Relaxed surfaces of HfW2O8 (P213)

Miller indices refer to the conventional cell with roughly a = 9.1 Å. A slab's termination, or an adsorbate's site, needn't be the most stable one. Unless it was free, the lattice is the bulk crystal's, which may come from another functional.

A (100) slab with H2O added as an adsorbate (2 H, 4 Hf, 33 O and 8 W atoms), relaxed in r2SCAN with the first 13 atoms held:
47
Lattice="9.1712 0 0 0 9.1712 0 0 0 24.9896" pbc="T T F"
O 0.666 5.21 6.202
O 2.494 7.212 6.353
O 4.064 0.567 6.46
W 1.527 6.185 7.311
W 3.647 0.952 8.057
O 0.41 7.424 8.202
O 1.827 0.721 8.329
O 4.206 2.688 8.3
O 2.832 5.212 8.268
O 0.088 4.673 8.93
Hf 4.501 4.538 9.029
Hf 0.111 9.141 9.081
O 4.58 9.087 9.131
O 7.257 8.76 8.974
O 6.523 4.007 9.084
O 5.216 6.475 9.173
O 8.574 1.936 9.296
W 8.155 3.629 9.703
W 6.132 7.791 9.998
O 2.248 2.17 10.909
O 4.031 4.167 10.904
O 7.266 6.842 10.881
O 0.564 8.681 10.96
O 8.24 3.907 11.494
O 5.43 8.698 11.476
W 3.07 3.099 12.101
W 0.878 8.137 12.669
O 3.941 1.749 12.948
O 1.615 3.787 12.939
O 0.497 6.4 12.868
O 2.6 8.443 13.107
Hf 4.634 8.941 13.204
Hf 8.865 4.508 13.313
O 4.113 4.435 13.552
O 9.053 9.03 13.728
O 4.995 7.065 13.809
O 7.161 5.272 14.044
O 8.362 2.729 14.154
O 6.07 0.55 14.339
W 5.328 5.371 14.462
W 6.987 1.971 15.084
O 5.858 3.304 15.216
H 1.713 4.723 15.253
O 0.767 4.918 15.299
H 0.438 4.583 16.14
O 4.861 5.602 16.089
O 7.524 1.587 16.659

A (100) slab with H2O added as an adsorbate (2 H, 4 Hf, 33 O and 8 W atoms), relaxed in r2SCAN with the first 13 atoms held:
47
Lattice="9.1712 0 0 0 9.1712 0 0 0 24.9896" pbc="T T F"
O 0.666 5.21 6.202
O 2.494 7.212 6.353
O 4.064 0.567 6.46
W 1.527 6.185 7.311
W 3.647 0.952 8.057
O 0.41 7.424 8.202
O 1.827 0.721 8.329
O 4.206 2.688 8.3
O 2.832 5.212 8.268
O 0.088 4.673 8.93
Hf 4.501 4.538 9.029
Hf 0.111 9.141 9.081
O 4.58 9.087 9.131
O 7.257 8.775 8.929
O 6.523 4.001 9.113
O 5.221 6.474 9.133
O 8.581 1.938 9.31
W 8.163 3.631 9.715
W 6.154 7.782 9.955
O 7.308 6.82 10.797
O 2.226 2.19 10.932
O 4.022 4.167 10.9
O 0.572 8.677 10.96
O 8.28 3.908 11.506
O 5.488 8.667 11.46
W 3.1 3.081 12.115
W 0.917 8.09 12.649
O 0.54 6.349 12.81
O 3.979 1.704 12.905
O 1.681 3.755 13.03
O 2.646 8.388 13.074
Hf 4.672 8.897 13.183
Hf 8.919 4.464 13.326
O 4.224 4.376 13.52
O 9.102 8.948 13.746
O 5.058 7.022 13.785
O 8.376 2.657 14.092
O 7.237 5.251 14.093
O 6.075 0.518 14.35
W 5.393 5.336 14.46
W 7.028 1.926 15.075
O 5.929 3.279 15.256
O 0.727 4.904 15.339
H 1.637 4.607 15.471
O 4.876 5.571 16.073
H 0.279 4.9 16.191
O 7.614 1.522 16.628

A (100) slab with NH3 added as an adsorbate (3 H, 4 Hf, 1 N, 32 O and 8 W atoms), relaxed in r2SCAN with the first 13 atoms held:
48
Lattice="9.1712 0 0 0 9.1712 0 0 0 24.9896" pbc="T T F"
O 0.666 5.21 6.202
O 2.494 7.212 6.353
O 4.064 0.567 6.46
W 1.527 6.185 7.311
W 3.647 0.952 8.057
O 0.41 7.424 8.202
O 1.827 0.721 8.329
O 4.206 2.688 8.3
O 2.832 5.212 8.268
O 0.088 4.673 8.93
Hf 4.501 4.538 9.029
Hf 0.111 9.141 9.081
O 4.58 9.087 9.131
O 6.527 4.023 8.95
O 7.264 8.744 9.084
O 8.562 1.939 9.169
O 5.189 6.465 9.283
W 8.124 3.608 9.615
W 6.119 7.785 10.105
O 4.066 4.116 10.902
O 2.186 2.219 11.019
O 7.242 6.819 10.993
O 0.536 8.705 10.972
O 8.161 3.831 11.431
O 5.395 8.721 11.514
W 3.08 3.148 12.159
W 0.941 8.182 12.668
O 2.689 8.388 12.95
O 3.898 1.787 13.039
O 1.659 3.961 12.964
O 0.501 6.465 12.979
Hf 8.867 4.558 13.124
Hf 4.683 9.02 13.336
O 4.229 4.462 13.521
O 0.118 -0.001 13.797
O 5.125 7.102 13.784
O 7.244 5.312 14.009
O 6.336 0.711 14.1
O 8.587 2.914 14.249
W 5.422 5.415 14.44
W 7.169 2.054 15.037
O 5.984 3.332 15.223
N 3.868 9.044 15.57
H 2.859 9.153 15.637
H 4.098 8.153 16.012
O 4.96 5.683 16.069
H 4.273 0.597 16.156
O 7.58 1.491 16.597

A (100) slab with NH3 added as an adsorbate (3 H, 4 Hf, 1 N, 32 O and 8 W atoms), relaxed in r2SCAN with the first 13 atoms held:
48
Lattice="9.1712 0 0 0 9.1712 0 0 0 24.9896" pbc="T T F"
O 0.666 5.21 6.202
O 2.494 7.212 6.353
O 4.064 0.567 6.46
W 1.527 6.185 7.311
W 3.647 0.952 8.057
O 0.41 7.424 8.202
O 1.827 0.721 8.329
O 4.206 2.688 8.3
O 2.832 5.212 8.268
O 0.088 4.673 8.93
Hf 4.501 4.538 9.029
Hf 0.111 9.141 9.081
O 4.58 9.087 9.131
O 7.257 8.763 8.954
O 6.521 4.003 9.093
O 5.221 6.474 9.175
O 8.579 1.933 9.311
W 8.157 3.629 9.707
W 6.141 7.795 9.988
O 2.258 2.144 10.916
O 4.015 4.161 10.895
O 7.284 6.852 10.867
O 0.563 8.66 10.961
O 8.254 3.916 11.493
O 5.457 8.709 11.471
W 3.076 3.084 12.103
W 0.894 8.13 12.67
O 0.525 6.394 12.919
O 3.957 1.739 12.95
O 1.625 3.761 12.952
O 2.616 8.436 13.095
Hf 4.65 8.937 13.195
Hf 8.884 4.495 13.334
O 4.146 4.416 13.521
O 9.082 9.024 13.742
O 5.001 7.057 13.792
O 7.168 5.272 14.045
O 8.351 2.695 14.121
O 6.07 0.533 14.36
W 5.335 5.364 14.448
W 6.991 1.962 15.084
O 5.871 3.299 15.23
N 0.69 4.861 15.447
H 1.698 4.97 15.364
H 0.333 5.683 15.926
H 0.534 4.072 16.069
O 4.847 5.597 16.07
O 7.566 1.584 16.649

A (100) slab with NH3 added as an adsorbate (3 H, 4 Hf, 1 N, 32 O and 8 W atoms), relaxed in r2SCAN with the first 13 atoms held:
48
Lattice="9.1712 0 0 0 9.1712 0 0 0 24.9896" pbc="T T F"
O 0.666 5.21 6.202
O 2.494 7.212 6.353
O 4.064 0.567 6.46
W 1.527 6.185 7.311
W 3.647 0.952 8.057
O 0.41 7.424 8.202
O 1.827 0.721 8.329
O 4.206 2.688 8.3
O 2.832 5.212 8.268
O 0.088 4.673 8.93
Hf 4.501 4.538 9.029
Hf 0.111 9.141 9.081
O 4.58 9.087 9.131
O 6.527 4.034 8.93
O 8.554 1.938 9.141
O 7.264 8.737 9.101
O 5.178 6.466 9.33
W 8.119 3.604 9.599
W 6.113 7.797 10.132
O 4.059 4.09 10.894
O 2.187 2.186 11.015
O 7.233 6.839 11.033
O 0.552 8.698 10.966
O 8.151 3.812 11.417
O 5.398 8.769 11.524
W 3.076 3.124 12.154
W 0.93 8.169 12.668
O 1.658 3.943 12.951
O 0.508 6.444 12.954
O 2.669 8.395 13.002
O 3.879 1.768 13.057
Hf 8.866 4.541 13.106
Hf 4.671 9.015 13.351
O 4.238 4.43 13.503
O 5.147 7.059 13.65
O 0.059 9.135 13.777
O 7.256 5.307 13.991
O 6.304 0.732 14.134
O 8.576 2.903 14.238
W 5.427 5.415 14.39
W 7.154 2.075 15.051
O 5.992 3.374 15.25
N 4.006 8.793 15.618
H 3.016 8.947 15.788
H 4.211 7.833 15.914
O 4.937 5.783 15.998
H 4.504 0.228 16.263
O 7.574 1.512 16.609

A (100) slab (4 Hf, 32 O and 8 W atoms), relaxed in r2SCAN with the first 13 atoms held:
44
Lattice="9.1712 0 0 0 9.1712 0 0 0 24.9896" pbc="T T F"
O 0.666 5.21 6.202
O 2.494 7.212 6.353
O 4.064 0.567 6.46
W 1.527 6.185 7.311
W 3.647 0.952 8.057
O 0.41 7.424 8.202
O 1.827 0.721 8.329
O 4.206 2.688 8.3
O 2.832 5.212 8.268
O 0.088 4.673 8.93
Hf 4.501 4.538 9.029
Hf 0.111 9.141 9.081
O 4.58 9.087 9.131
O 6.528 4.015 8.988
O 7.26 8.749 8.989
O 8.56 1.934 9.222
O 5.212 6.475 9.207
W 8.134 3.616 9.643
W 6.135 7.794 10.025
O 4.038 4.171 10.895
O 7.264 6.839 10.911
O 2.163 2.287 10.989
O 0.572 8.675 10.959
O 8.168 3.873 11.449
O 5.453 8.747 11.475
W 3.058 3.184 12.159
W 0.907 8.189 12.687
O 3.908 1.804 12.968
O 1.622 3.93 13.006
O 0.5 6.464 12.978
O 2.634 8.485 13.083
Hf 8.835 4.55 13.178
Hf 4.672 9.011 13.214
O 4.176 4.499 13.501
O 9.114 9.147 13.718
O 5.037 7.146 13.815
O 7.198 5.349 13.998
O 8.464 2.872 14.215
O 6.148 0.668 14.255
W 5.37 5.436 14.446
W 7.053 2.061 15.073
O 5.913 3.382 15.188
O 4.925 5.657 16.073
O 7.506 1.616 16.651
